Relaxed point defects in Hf3Au4O8 (R-3m)

Each is one defect in a periodic cell, named by the atoms that it adds and removes. Nearby atoms may have rearranged, and its site needn't be the most stable one. Unless it was free, the lattice is the bulk crystal's, which may come from another functional.

One O vacancy (Au16Hf12O31, charge +2), loosely relaxed in r2SCAN:
59
Lattice="-6.5169 -3.7625 6.1466 0 7.525 6.1466 -6.5169 3.7625 -6.1466" pbc="T T T"
Au -3.326 1.958 -3.097
Au -6.482 2.206 -3.149
O -6.502 2.331 -1.096
O -8.131 4.584 -1.148
O -9.692 1.916 -1.012
O -3.273 1.964 -1.038
O -5 4.726 -0.954
O -6.497 7.616 -1.026
Hf -6.695 5.629 -0.386
Hf -9.588 0.066 0.041
Hf -11.397 2.798 0.007
Hf -1.608 2.699 0.111
Hf -8.139 2.878 0.091
Hf -4.857 2.894 0.128
Hf -8.141 8.517 0.229
O -1.918 0.835 0.934
O -4.76 0.996 0.898
O -8.143 1.085 1.025
O -6.536 3.928 0.99
O -6.321 9.259 1.008
O -11.076 1.033 1.09
O -9.775 3.571 1.086
O -7.604 6.66 1.1
O -3.223 3.453 1.196
Au -4.959 0.873 2.949
Au -1.742 0.845 2.95
Au -6.587 3.837 3.049
Au -3.256 -1.846 3.086
Au -8.096 0.843 3.07
Au -11.298 1.039 3.135
Au -9.809 3.762 3.134
Au -8.035 6.499 3.104
Au -1.656 6.464 3.054
Au -3.18 3.6 3.262
Au -5.453 7.463 3.701
O -11.089 6.802 4.943
O -5.112 0.714 4.996
O -8.059 0.63 5.094
O -6.583 3.742 5.1
O -4.689 6.156 5.057
O -1.801 6.34 5.102
O -8.283 6.362 5.144
O -6.501 -1.784 5.203
O -9.864 3.966 5.192
O -3.089 3.825 5.316
Hf -11.43 5.081 5.754
Hf -6.602 1.8 5.933
Hf -3.366 7.489 5.89
Hf -4.862 4.533 6.216
Hf -8.177 4.629 6.31
O -5.142 2.691 7.076
O -9.867 5.693 7.129
O -6.504 -0.019 7.168
O -7.986 2.781 7.151
O -3.312 5.665 7.199
O -6.491 5.281 7.265
Au -4.852 2.851 9.073
Au -6.507 0.071 9.209
Au -6.52 5.508 9.308

One O vacancy (Au16Hf12O31, charge +1, atomic moments summing to 0.7 μB), loosely relaxed in r2SCAN:
59
Lattice="-6.5169 -3.7625 6.1466 0 7.525 6.1466 -6.5169 3.7625 -6.1466" pbc="T T T"
Au -6.501 1.903 -2.992
O -8.125 4.473 -1.119
O -9.707 1.967 -1.009
O -3.292 1.965 -1.028
O -6.481 2.167 -0.955
O -5.048 4.663 -1.025
O -6.477 7.614 -0.978
Hf -6.717 5.597 -0.408
Hf -11.385 2.784 0.12
Hf -1.598 2.778 0.058
Hf -4.86 2.901 0.13
Hf -8.216 8.496 0.139
Hf -8.117 2.796 0.177
O -11.083 0.949 1.015
O -8.255 0.953 0.991
O -1.865 0.954 0.965
O -4.698 1.073 1.03
O -6.528 3.942 0.993
O -7.746 6.628 1.004
O -3.198 3.56 1.121
O -6.575 9.277 1.099
O -9.745 3.499 1.191
Au -4.794 7.114 2.635
Au -8.077 0.85 3.039
Au -1.702 0.854 2.984
Au -6.543 3.878 3.045
Au -8.005 6.503 3.032
Au -1.745 6.49 3.029
Au -3.259 -1.809 3.094
Au -9.778 -1.738 3.06
Au -4.877 0.927 3.073
Au -11.337 0.952 3.059
Au -13.004 3.844 3.111
Au -9.821 3.67 3.247
Au -3.257 3.738 3.168
O -8.294 6.301 5.042
O -7.945 0.729 5.072
O -5.014 0.724 5.112
O -6.57 3.771 5.096
O -4.774 6.432 5.109
O -1.867 6.383 5.08
O -11.224 6.537 5.062
O -6.464 -1.731 5.206
O -3.252 3.926 5.213
O -9.936 3.904 5.303
Hf -6.481 1.854 6.011
Hf -3.363 7.532 5.975
Hf -9.644 7.555 5.951
Hf -4.946 4.741 6.135
Hf -11.452 4.936 6.178
Hf -8.205 4.62 6.277
O -7.953 2.787 7.144
O -5.106 2.872 7.135
O -9.743 5.794 7.15
O -6.503 0.01 7.211
O -3.319 5.688 7.204
O -6.571 5.347 7.269
Au -4.908 2.826 9.156
Au -6.528 5.559 9.313

One Hf vacancy (Au16Hf11O32, charge -4), relaxed in r2SCAN:
59
Lattice="-6.5169 -3.7625 6.1466 0 7.525 6.1466 -6.5169 3.7625 -6.1466" pbc="T T T"
Au -3.264 1.892 -3.044
Au -8.147 4.657 -3.046
Au -4.984 4.786 -2.952
O -9.782 1.949 -1.104
O -6.435 2.07 -1.053
O -3.265 1.893 -0.993
O -7.924 4.563 -1.028
O -6.532 7.492 -1.043
O -5.005 4.569 -0.931
Hf -3.261 -0.002 0.005
Hf -11.36 2.658 -0.037
Hf -8.201 2.657 -0.042
Hf -6.522 5.64 -0.004
Hf -4.932 2.806 0.088
Hf -1.597 2.811 0.077
O -8.04 6.709 0.927
O -9.778 3.509 1.018
O -6.513 3.79 1.038
O -5.12 6.717 1.02
O -6.606 9.21 1.049
O -4.692 1.002 1.067
O -1.829 1.008 1.062
O -3.262 3.524 1.065
O -11.592 1.302 1.255
O -7.965 1.303 1.253
Au -8.058 6.493 2.949
Au -4.893 6.629 3.039
Au -4.893 0.893 3.106
Au -9.777 3.759 3.071
Au -6.524 3.759 3.071
Au -3.263 3.763 3.067
Au 0 3.76 3.071
Au -6.522 9.402 3.072
Au -8.056 1.023 3.193
O -11.595 6.213 4.883
O -7.965 6.217 4.887
O -6.604 -1.69 5.09
O -5.119 0.804 5.125
O -6.517 3.727 5.104
O -9.779 4.011 5.124
O -3.262 3.999 5.07
O -4.689 6.526 5.077
O -1.831 6.52 5.084
O -8.034 0.816 5.215
Hf -4.934 4.716 6.043
Hf -1.596 4.711 6.058
Hf -6.519 1.88 6.154
Hf -11.361 4.86 6.179
Hf -8.2 4.863 6.182
O -5.001 2.958 7.071
O -3.266 5.623 7.133
O -6.531 0.024 7.184
O -7.922 2.959 7.173
O -6.434 5.452 7.191
O -9.783 5.571 7.244
Au -4.983 2.736 9.09
Au -8.144 2.868 9.192
Au -6.519 5.645 9.213
Au -3.266 5.627 9.184

One Hf vacancy (Au16Hf11O32, charge -3, atomic moments summing to 0.9 μB), loosely relaxed in r2SCAN:
59
Lattice="-6.5169 -3.7625 6.1466 0 7.525 6.1466 -6.5169 3.7625 -6.1466" pbc="T T T"
Au -8.135 4.658 -3.052
Au -3.266 1.872 -3.039
Au -4.966 4.84 -2.947
O -9.781 1.97 -1.114
O -6.44 2.073 -1.054
O -3.267 1.893 -0.996
O -7.925 4.567 -1.035
O -6.533 7.49 -1.041
O -5.003 4.575 -0.937
Hf -11.365 2.67 -0.054
Hf -8.196 2.672 -0.058
Hf -3.26 -0.003 0.01
Hf -6.522 5.641 -0.005
Hf -4.929 2.81 0.09
Hf -1.602 2.815 0.07
O -8.041 6.703 0.932
O -9.779 3.533 1.032
O -6.513 3.794 1.036
O -5.12 6.713 1.028
O -6.601 9.208 1.05
O -4.695 1.007 1.069
O -1.826 1.015 1.061
O -3.261 3.531 1.064
O -11.57 1.329 1.265
O -7.983 1.332 1.264
Au -8.075 6.436 2.942
Au -4.91 6.631 3.045
Au -4.907 0.894 3.103
Au -9.776 3.757 3.071
Au -6.514 3.759 3.072
Au -3.265 3.766 3.065
Au -0.016 3.757 3.072
Au -6.523 9.404 3.071
Au -8.073 1.082 3.198
O -11.575 6.182 4.871
O -7.981 6.184 4.875
O -6.599 -1.687 5.086
O -5.117 0.808 5.121
O -6.516 3.72 5.107
O -9.779 3.982 5.111
O -3.261 3.995 5.067
O -4.691 6.526 5.078
O -1.829 6.518 5.087
O -8.031 0.827 5.209
Hf -4.931 4.713 6.038
Hf -1.6 4.709 6.058
Hf -6.514 1.878 6.164
Hf -11.364 4.845 6.196
Hf -8.196 4.845 6.198
O -4.994 2.955 7.077
O -3.266 5.621 7.137
O -6.534 0.022 7.183
O -7.922 2.955 7.182
O -6.438 5.449 7.189
O -9.781 5.549 7.254
Au -4.966 2.68 9.085
Au -8.134 2.87 9.2
Au -6.521 5.646 9.211
Au -3.268 5.645 9.179

One Au vacancy (Au15Hf12O32, charge -1), loosely relaxed in r2SCAN:
59
Lattice="-6.5169 -3.7625 6.1466 0 7.525 6.1466 -6.5169 3.7625 -6.1466" pbc="T T T"
Au -6.517 1.878 -3.062
Au -3.259 1.883 -3.074
O -9.759 1.893 -1.022
O -3.27 1.89 -1.022
O -6.516 2.096 -1.024
O -7.965 4.595 -1.016
O -5.071 4.604 -1.022
O -6.518 7.512 -1.026
Hf -3.269 0.001 0.002
Hf -11.399 2.828 0.003
Hf -1.626 2.822 0.005
Hf -8.095 2.846 0.086
Hf -4.929 2.855 0.073
Hf -6.519 5.596 0.078
O -11.213 1.045 1.038
O -8.328 1.03 1.04
O -4.708 1.042 1.04
O -1.82 1.046 1.044
O -9.782 3.553 1.048
O -3.247 3.557 1.042
O -7.972 6.703 1.04
O -5.065 6.701 1.042
O -6.515 9.197 1.037
O -6.513 3.765 1.07
Au -3.258 -1.878 3.072
Au -11.395 0.947 3.085
Au -8.152 0.913 3.069
Au -4.881 0.922 3.07
Au -1.642 0.942 3.092
Au -9.793 3.762 3.075
Au -3.24 3.767 3.069
Au -8.154 6.608 3.07
Au -4.882 6.61 3.072
O -6.514 -1.67 5.109
O -7.97 0.819 5.099
O -5.061 0.824 5.1
O -6.519 3.763 5.077
O -9.783 3.969 5.103
O -3.246 3.973 5.097
O -11.216 6.475 5.097
O -8.326 6.487 5.1
O -4.707 6.492 5.101
O -1.819 6.483 5.103
Hf -6.52 1.928 6.061
Hf -11.402 4.7 6.143
Hf -8.105 4.681 6.072
Hf -4.931 4.678 6.062
Hf -1.632 4.705 6.143
Hf -9.77 7.527 6.136
O -6.514 0.015 7.172
O -7.961 2.924 7.162
O -5.07 2.926 7.156
O -6.513 5.431 7.168
O -9.764 5.639 7.167
O -3.272 5.637 7.168
Au -6.517 0.003 9.219
Au -8.156 2.822 9.202
Au -4.878 2.819 9.196
Au -6.514 5.65 9.207

One interstitial O atom (Au16Hf12O33, charge -2), loosely relaxed in r2SCAN:
61
Lattice="-6.5169 -3.7625 6.1466 0 7.525 6.1466 -6.5169 3.7625 -6.1466" pbc="T T T"
Au -9.546 1.979 -3.064
Au -4.99 4.653 -3.144
Au -6.499 7.45 -3.056
Au -6.508 1.815 -2.965
Au -3.294 1.889 -3.049
O -11.393 0.925 -1.512
O -5.249 4.618 -1.11
O -3.294 1.885 -0.988
O -9.461 2.027 -1.017
O -6.501 7.461 -0.993
O -6.682 2.051 -0.928
O -8.141 4.5 -0.837
Hf -4.996 2.809 -0.169
Hf -6.693 5.589 0.002
Hf -8.02 8.575 0.005
Hf -1.757 2.999 0.128
Hf -4.763 8.225 0.128
Hf -3.24 0.06 0.198
Hf -8.262 2.709 0.398
O -11.335 0.939 0.991
O -4.783 1.114 1.037
O -3.503 3.654 0.996
O -8.029 6.789 1.042
O -8.555 0.839 1.098
O -10.03 3.39 1.109
O -6.509 3.751 1.087
O -5.159 6.459 1.101
O -6.378 9.113 1.121
O -1.882 1.227 1.21
Au -11.364 6.29 2.947
Au -6.717 -1.771 2.973
Au -3.275 3.873 3.014
Au -8.285 0.925 3.148
Au -4.958 0.925 3.059
Au -6.503 3.746 3.115
Au -4.865 6.544 3.119
Au -8.201 6.585 3.066
Au -9.822 3.584 3.159
Au -1.756 1.005 3.273
O -6.951 -1.49 4.999
O -3.1 4.088 5.042
O -11.252 5.966 4.98
O -5.13 0.751 5.078
O -6.487 3.754 5.144
O -8.396 6.418 5.082
O -4.59 6.575 5.142
O -7.998 1.027 5.221
O -9.603 3.796 5.237
O -1.735 6.65 5.261
Hf -5.013 -1.224 5.812
Hf -10.061 7.509 5.806
Hf -4.811 4.712 6.028
Hf -6.422 1.846 6.249
Hf -8.094 4.763 6.257
O -4.908 2.974 7.091
O -6.363 5.483 7.117
O -6.538 -0.047 7.184
O -9.801 5.607 7.188
O -3.213 5.638 7.189
O -7.804 2.985 7.321
Au -7.996 2.943 9.365

One interstitial O atom (Au16Hf12O33, charge -1, atomic moments summing to 0.9 μB), relaxed in r2SCAN:
61
Lattice="-6.5169 -3.7625 6.1466 0 7.525 6.1466 -6.5169 3.7625 -6.1466" pbc="T T T"
Au -5.004 4.652 -3.21
Au -3.291 1.909 -3.051
Au -6.497 7.458 -3.058
Au -6.536 1.847 -2.967
Au -9.491 1.975 -2.998
Au -8.276 4.727 -2.865
O -5.232 4.625 -1.158
O -3.264 1.887 -0.991
O -9.432 2.021 -0.97
O -6.504 7.49 -0.997
O -6.657 2.072 -0.925
O -8.119 4.487 -0.829
Hf -4.956 2.837 -0.177
Hf -6.661 5.605 -0.025
Hf -8.061 8.553 -0.007
Hf -3.27 0.05 0.157
Hf -1.715 2.942 0.181
Hf -4.802 8.287 0.154
Hf -8.198 2.725 0.435
O -11.33 0.942 0.899
O -4.786 1.126 1.018
O -3.46 3.64 1.012
O -8.027 6.767 1.029
O -8.53 0.841 1.093
O -9.994 3.393 1.111
O -6.458 3.78 1.087
O -5.161 6.501 1.102
O -6.44 9.136 1.13
O -1.899 1.16 1.226
Au -6.76 -1.842 3.045
Au -4.956 0.937 3.035
Au -3.277 3.861 3.037
Au -11.395 6.275 2.977
Au -8.269 0.894 3.136
Au -6.478 3.771 3.115
Au -4.887 6.545 3.128
Au -8.203 6.571 3.05
Au -9.838 3.592 3.157
O -4.743 -2.702 4.414
O -11.282 6.08 5.027
O -6.872 -1.579 5.078
O -5.124 0.776 5.058
O -6.501 3.762 5.149
O -3.162 4.067 5.074
O -8.377 6.409 5.074
O -8 0.936 5.201
O -9.674 3.834 5.224
O -4.642 6.534 5.163
O -1.781 6.617 5.226
Hf -4.953 -1.144 5.824
Hf -9.991 7.522 5.799
Hf -4.84 4.698 6.11
Hf -6.464 1.848 6.212
Hf -8.125 4.741 6.245
O -4.955 2.93 7.117
O -6.499 -0.038 7.182
O -6.424 5.445 7.178
O -9.8 5.642 7.186
O -3.221 5.646 7.237
O -7.86 2.95 7.285
Au -8.06 2.9 9.329

One interstitial Hf atom (Au16Hf13O32, charge +4), loosely relaxed in r2SCAN:
61
Lattice="-6.5169 -3.7625 6.1466 0 7.525 6.1466 -6.5169 3.7625 -6.1466" pbc="T T T"
Au -8.134 4.771 -3.027
Au -4.899 4.773 -3.032
Au -6.516 7.47 -3.049
O -9.775 1.84 -1.019
O -6.517 1.848 -0.994
O -3.254 1.842 -1.019
O -7.901 4.695 -1.009
O -5.132 4.697 -1.012
O -6.519 7.484 -1.003
Hf -8.206 2.961 -0.132
Hf -4.828 2.962 -0.14
Hf -6.515 0.025 0.128
Hf -9.905 0.024 0.169
Hf -3.125 0.027 0.166
Hf -6.516 5.684 0.231
O -8.138 0.997 1.012
O -4.895 0.998 1.007
O -9.728 3.546 0.978
O -3.311 3.545 0.979
O -6.515 3.704 1.001
O -6.513 9.271 0.971
O -11.231 1.158 1.092
O -1.802 1.156 1.097
O -8.008 6.778 1.086
O -5.023 6.781 1.081
Au -6.518 -1.803 3.032
Au -9.756 3.799 2.996
Au -3.276 3.8 2.998
Au -6.515 9.391 3.027
Au -8.105 0.992 3.133
Au -4.927 0.994 3.129
Au -6.514 3.707 3.063
Au -11.382 6.657 3.106
Au -8.115 6.666 3.128
Au -4.918 6.668 3.122
Au -1.648 6.655 3.109
Au -9.783 9.358 3.072
Au -3.247 9.356 3.072
O -9.794 4.027 5.022
O -3.234 4.028 5.023
O -6.52 -1.64 5.067
O -6.517 3.736 5.126
O -11.134 6.555 5.126
O -1.895 6.552 5.129
O -7.948 0.944 5.184
O -5.084 0.944 5.179
O -8.131 6.649 5.234
O -4.901 6.65 5.231
Hf -8.211 4.618 6.037
Hf -4.821 4.618 6.033
Hf -8.134 -0.892 6.07
Hf -4.898 -0.895 6.059
Hf -11.431 4.721 6.089
Hf -1.602 4.72 6.101
Hf -6.514 1.883 6.332
O -6.515 5.65 7.086
O -6.513 -0.036 7.196
O -7.964 3.062 7.235
O -5.064 3.064 7.233
O -9.761 5.62 7.164
O -3.274 5.622 7.163

One interstitial Au atom (Au17Hf12O32, charge +3), loosely relaxed in r2SCAN:
61
Lattice="-6.5169 -3.7625 6.1466 0 7.525 6.1466 -6.5169 3.7625 -6.1466" pbc="T T T"
Au -8.046 4.63 -3.178
Au -4.969 4.626 -3.151
O -8.002 4.378 -1.141
O -5.021 4.417 -1.108
O -9.761 1.856 -1.027
O -3.265 1.898 -1.025
O -6.533 7.531 -1.001
O -6.455 1.941 -0.829
Hf -6.537 5.545 -0.299
Hf -3.26 0.02 -0.013
Hf -8.111 2.746 0.09
Hf -4.871 2.818 0.164
Hf -4.873 8.242 0.245
Hf -8.203 8.252 0.202
O -11.491 1.031 0.891
O -1.523 1.06 0.87
O -7.976 6.42 0.93
O -3.117 3.518 1.041
O -6.53 3.796 1.026
O -5.125 6.409 0.966
O -8.476 0.964 1.124
O -9.821 3.469 1.052
O -4.504 1.014 1.157
O -6.548 8.937 1.241
Au -6.532 -1.641 2.851
Au -8.268 6.457 2.953
Au -4.828 6.477 2.986
Au -9.854 3.735 3.076
Au -6.517 3.761 3.071
Au -3.176 3.787 3.064
Au -0.001 3.761 3.071
Au -3.259 9.404 3.071
Au -8.204 1.044 3.153
Au -4.766 1.066 3.187
Au -6.501 9.163 3.29
O -6.482 -1.414 4.899
O -8.528 6.51 4.983
O -4.554 6.558 5.014
O -6.503 3.728 5.116
O -9.912 4.005 5.1
O -3.207 4.053 5.088
O -7.906 1.113 5.173
O -5.056 1.102 5.21
O -1.541 6.491 5.249
O -11.509 6.463 5.27
Hf -8.158 -0.72 5.893
Hf -4.83 -0.728 5.942
Hf -8.16 4.708 5.98
Hf -4.918 4.777 6.047
Hf -9.772 7.502 6.155
Hf -6.495 1.977 6.439
O -6.573 5.582 6.969
O -6.5 -0.008 7.143
O -8.01 3.107 7.248
O -9.768 5.625 7.168
O -3.272 5.668 7.169
O -5.029 3.145 7.279
Au -3.26 5.642 9.218
Au -8.063 2.894 9.292
Au -4.987 2.892 9.318
Au -6.517 3.762 12.288

One interstitial Au atom (Au17Hf12O32, charge +1), relaxed in r2SCAN:
61
Lattice="-6.5169 -3.7625 6.1466 0 7.525 6.1466 -6.5169 3.7625 -6.1466" pbc="T T T"
Au -5.139 4.423 -3.414
O -5.117 4.296 -1.262
O -9.741 1.915 -1.13
O -3.264 1.902 -1.08
O -7.99 4.525 -1.102
O -6.534 7.581 -1.083
O -6.65 2.004 -0.974
Hf -6.515 5.628 -0.241
Hf -4.967 2.628 0.037
Hf -8.201 2.852 0.102
Hf -1.668 2.861 0.068
Hf -8.094 8.438 0.124
O -11.364 1.063 0.752
O -4.64 0.857 0.927
O -9.942 3.625 0.86
O -5.058 6.595 0.916
O -8.483 1.037 1.049
O -1.814 1.033 0.977
O -3.384 3.52 1.013
O -6.504 3.792 0.97
O -7.853 6.572 0.967
O -6.384 9.122 1.08
Au -9.682 4.079 2.836
Au -4.817 6.528 2.931
Au -9.766 -1.84 3.02
Au -6.506 -1.819 2.985
Au -4.92 0.903 2.95
Au -1.649 0.927 3.015
Au -6.512 3.799 3.018
Au -8.058 6.596 3.015
Au -8.178 0.949 3.073
Au -3.241 3.726 3.054
Au -6.53 9.286 3.133
Au -10.296 2.133 4.773
O -6.686 -1.596 5.001
O -5.187 0.927 4.971
O -9.562 4.073 4.997
O -11.217 6.38 5.01
O -4.596 6.447 4.952
O -8.013 0.883 5.14
O -6.514 3.797 5.067
O -3.098 3.936 5.09
O -1.652 6.377 5.103
O -8.296 6.539 5.058
Hf -4.94 -0.919 5.866
Hf -3.137 7.499 5.933
Hf -4.795 4.676 5.959
Hf -9.827 7.556 5.994
Hf -11.367 4.674 6.115
Hf -6.521 1.923 6.162
Hf -8.014 4.861 6.218
O -6.486 0.008 7.116
O -5.024 2.963 7.098
O -6.325 5.495 7.104
O -9.76 5.691 7.116
O -3.241 5.663 7.095
O -7.95 3.037 7.17
Au -4.872 2.823 9.13
Au -3.227 5.681 9.127
Au -6.511 0.031 9.163
Au -8.06 2.847 9.216

One interstitial Au atom (Au17Hf12O32, charge +2, atomic moments summing to 1 μB), loosely relaxed in r2SCAN:
61
Lattice="-6.5169 -3.7625 6.1466 0 7.525 6.1466 -6.5169 3.7625 -6.1466" pbc="T T T"
Au -8.077 4.661 -3.165
Au -4.926 4.668 -3.131
O -7.989 4.391 -1.137
O -5.024 4.421 -1.099
O -9.749 1.866 -1.031
O -3.277 1.895 -1.03
O -6.527 7.537 -1.013
O -6.46 1.951 -0.851
Hf -6.529 5.557 -0.285
Hf -3.254 0.013 -0.014
Hf -8.108 2.753 0.087
Hf -4.877 2.809 0.159
Hf -8.208 8.279 0.162
Hf -4.864 8.277 0.209
O -11.368 1.112 0.94
O -1.634 1.12 0.908
O -7.966 6.442 0.928
O -9.787 3.521 1.04
O -3.152 3.551 1.033
O -6.525 3.796 1.027
O -5.119 6.439 0.961
O -8.445 0.971 1.114
O -4.539 1.006 1.147
O -6.55 8.935 1.226
Au -6.529 -1.652 2.87
Au -8.239 6.471 2.958
Au -4.845 6.489 2.99
Au -8.187 1.032 3.149
Au -9.822 3.745 3.074
Au -6.517 3.761 3.071
Au -3.209 3.778 3.066
Au 0 3.761 3.071
Au -3.259 9.405 3.071
Au -4.794 1.052 3.183
Au -6.503 9.175 3.271
O -6.48 -1.412 4.915
O -8.493 6.518 4.993
O -4.586 6.552 5.025
O -6.508 3.727 5.115
O -9.878 3.973 5.107
O -3.242 4.002 5.1
O -7.913 1.084 5.177
O -5.065 1.08 5.213
O -11.398 6.403 5.232
O -1.663 6.411 5.202
Hf -8.167 -0.755 5.929
Hf -4.823 -0.755 5.981
Hf -8.155 4.716 5.984
Hf -4.922 4.769 6.051
Hf -9.779 7.51 6.154
Hf -6.503 1.964 6.425
O -6.569 5.572 6.991
O -6.505 -0.014 7.154
O -8.007 3.102 7.24
O -9.756 5.628 7.172
O -3.283 5.657 7.172
O -5.043 3.131 7.276
Au -3.259 5.642 9.217
Au -8.106 2.855 9.273
Au -4.956 2.86 9.304
Au -6.516 3.761 12.292

O in place of one Hf atom (Au16Hf11O33, charge -2), loosely relaxed in r2SCAN:
60
Lattice="-6.5169 -3.7625 6.1466 0 7.525 6.1466 -6.5169 3.7625 -6.1466" pbc="T T T"
Au -6.527 1.941 -3.155
Au -5.011 4.794 -2.866
O -9.86 2.031 -1.146
O -6.42 2.139 -1.127
O -3.319 1.875 -0.98
O -8.011 4.601 -1.018
O -6.631 7.378 -1.004
O -5.174 4.719 -0.843
Hf -8.21 2.733 -0.274
Hf -4.907 2.908 0.024
Hf -11.38 2.643 0.071
Hf -3.314 0.029 0.222
Hf -6.689 5.633 0.239
O -7.868 0.811 0.836
O -3.203 3.655 0.924
O -6.628 3.656 1.045
O -6.567 9.217 0.973
O -1.822 1.153 1.056
O -9.595 3.313 1.077
O -5.199 6.672 1.102
O -8.15 6.823 1.086
O -4.732 1.185 1.162
O -11.513 1.246 1.331
Au -7.995 0.76 2.923
Au -3.273 3.893 2.94
Au -1.668 0.973 3.085
Au -9.651 3.682 3.091
Au -6.629 3.709 3.079
Au -0.097 3.683 3.081
Au -4.973 6.64 3.125
Au -8.175 6.77 3.148
Au -3.352 9.328 3.139
Au -4.857 0.986 3.203
Au -1.634 6.641 3.154
O -11.623 6.064 4.768
O -7.895 0.866 4.992
O -3.267 4.08 4.965
O -6.505 -1.715 5.09
O -6.626 3.774 5.109
O -9.625 4.074 5.104
O -5.02 0.805 5.226
O -7.877 6.546 5.184
O -1.897 6.624 5.183
O -4.715 6.651 5.155
Hf -4.958 4.748 5.918
Hf -8.138 -0.923 6.017
Hf -1.628 4.771 6.024
Hf -11.42 4.717 6.079
Hf -6.468 1.864 6.159
O -8.668 7.328 6.214
Hf -8.227 4.739 6.418
O -4.979 3.019 6.989
O -3.32 5.592 7.127
O -6.604 0.008 7.164
O -6.433 5.429 7.188
O -7.903 2.917 7.256
O -9.923 5.312 7.313
Au -4.984 2.662 8.99
Au -6.492 5.598 9.212
Au -3.352 5.62 9.158

O in place of one Hf atom (Au16Hf11O33, charge -4), loosely relaxed in r2SCAN:
60
Lattice="-6.5169 -3.7625 6.1466 0 7.525 6.1466 -6.5169 3.7625 -6.1466" pbc="T T T"
Au -5.019 4.736 -2.929
O -9.899 1.997 -1.088
O -7.951 4.486 -1.12
O -6.499 2.005 -0.983
O -6.604 7.541 -1.047
O -3.387 1.876 -0.948
O -4.982 4.353 -0.943
Hf -6.455 5.591 -0.247
Hf -3.176 -0.007 0.032
Hf -8.29 2.684 -0.05
Hf -8.195 8.382 0.119
Hf -5.075 2.682 0.279
O -8.017 6.504 0.846
O -5.119 6.624 0.894
O -1.787 1.151 0.985
O -9.85 3.541 1.007
O -6.576 3.888 1.03
O -3.35 3.508 1.087
O -6.576 9.125 1.115
O -4.64 0.881 1.168
O -11.642 1.352 1.298
O -7.858 1.488 1.362
Au -7.97 6.438 2.853
Au -4.823 6.573 2.926
Au -6.549 -1.774 3.003
Au -1.635 0.902 3.007
Au -9.787 3.843 3.035
Au -3.323 3.75 3.088
Au -6.555 3.775 3.081
Au -0.114 3.776 3.076
Au -6.551 9.333 3.142
Au -4.913 0.906 3.208
Au -1.593 6.659 3.191
Au -3.373 9.317 3.172
Au -8.067 1.178 3.287
O -7.521 6.283 4.798
O -11.61 6.222 4.859
O -6.679 -1.581 5.03
O -4.562 6.591 4.98
O -6.597 3.707 5.133
O -3.25 4.006 5.086
O -9.703 4.131 5.067
O -5.205 0.894 5.226
O -1.746 6.412 5.216
O -8.073 1.043 5.311
O -8.519 6.862 5.731
Hf -4.992 4.786 5.885
Hf -4.96 -1.061 6.135
Hf -8.276 -0.822 6.051
Hf -11.409 4.829 6.125
Hf -8.228 4.923 6.236
Hf -6.52 1.944 6.39
O -4.968 3.102 7.069
O -6.38 5.514 7.14
O -6.672 0.01 7.202
O -3.329 5.622 7.157
O -7.933 3.115 7.319
O -9.907 5.373 7.345
Au -4.989 2.788 9.073
Au -3.352 5.636 9.204

O in place of one Hf atom (Au16Hf11O33, charge -3, atomic moments summing to 0.9 μB), loosely relaxed in r2SCAN:
60
Lattice="-6.5169 -3.7625 6.1466 0 7.525 6.1466 -6.5169 3.7625 -6.1466" pbc="T T T"
Au -6.563 7.282 -3.071
Au -8.222 4.666 -2.989
Au -5.079 4.698 -2.985
O -9.939 1.995 -1.143
O -6.451 7.163 -1.058
O -6.552 1.945 -1.034
O -3.326 1.867 -0.974
O -8.034 4.441 -0.966
O -5.214 4.546 -0.957
Hf -8.3 2.512 -0.061
Hf -5 2.78 -0.006
Hf -1.717 2.909 -0.019
Hf -3.26 0.001 0.244
Hf -6.73 5.519 0.161
O -8.109 6.877 0.801
O -9.825 3.539 0.992
O -3.385 3.585 1.001
O -4.754 1.065 1.144
O -1.838 1.191 1.125
O -6.589 3.624 1.086
O -5.116 6.552 1.062
O -6.46 9.08 1.082
O -11.613 1.318 1.229
O -8.219 1.284 1.395
Au -8.007 6.621 2.776
Au -6.516 -1.738 3.002
Au -9.708 3.883 2.989
Au -3.229 3.866 2.994
Au -6.512 3.682 3.127
Au -4.812 6.541 3.102
Au -6.524 9.269 3.088
Au -3.34 9.345 3.129
Au -4.953 0.972 3.184
Au -8.227 1.178 3.329
O -7.545 6.343 4.702
O -12.247 5.777 4.922
O -6.68 -1.554 5.021
O -3.069 4.13 4.988
O -9.61 4.247 5.006
O -4.595 6.552 5.15
O -1.833 6.764 5.125
O -5.205 0.934 5.204
O -6.45 3.776 5.167
O -8.075 1.036 5.34
O -8.435 7.008 5.665
Hf -1.273 4.905 5.769
Hf -4.745 4.68 6.031
Hf -4.947 -1.038 6.125
Hf -11.284 4.539 6.176
Hf -8.085 5.033 6.237
Hf -6.523 1.953 6.365
O -6.286 5.533 7.145
O -3.095 5.602 7.127
O -6.634 0.019 7.208
O -4.944 3.025 7.211
O -7.934 3.185 7.234
O -9.839 5.389 7.285
Au -5.238 2.502 9.176
Au -8.159 3.094 9.248
Au -3.244 5.662 9.155
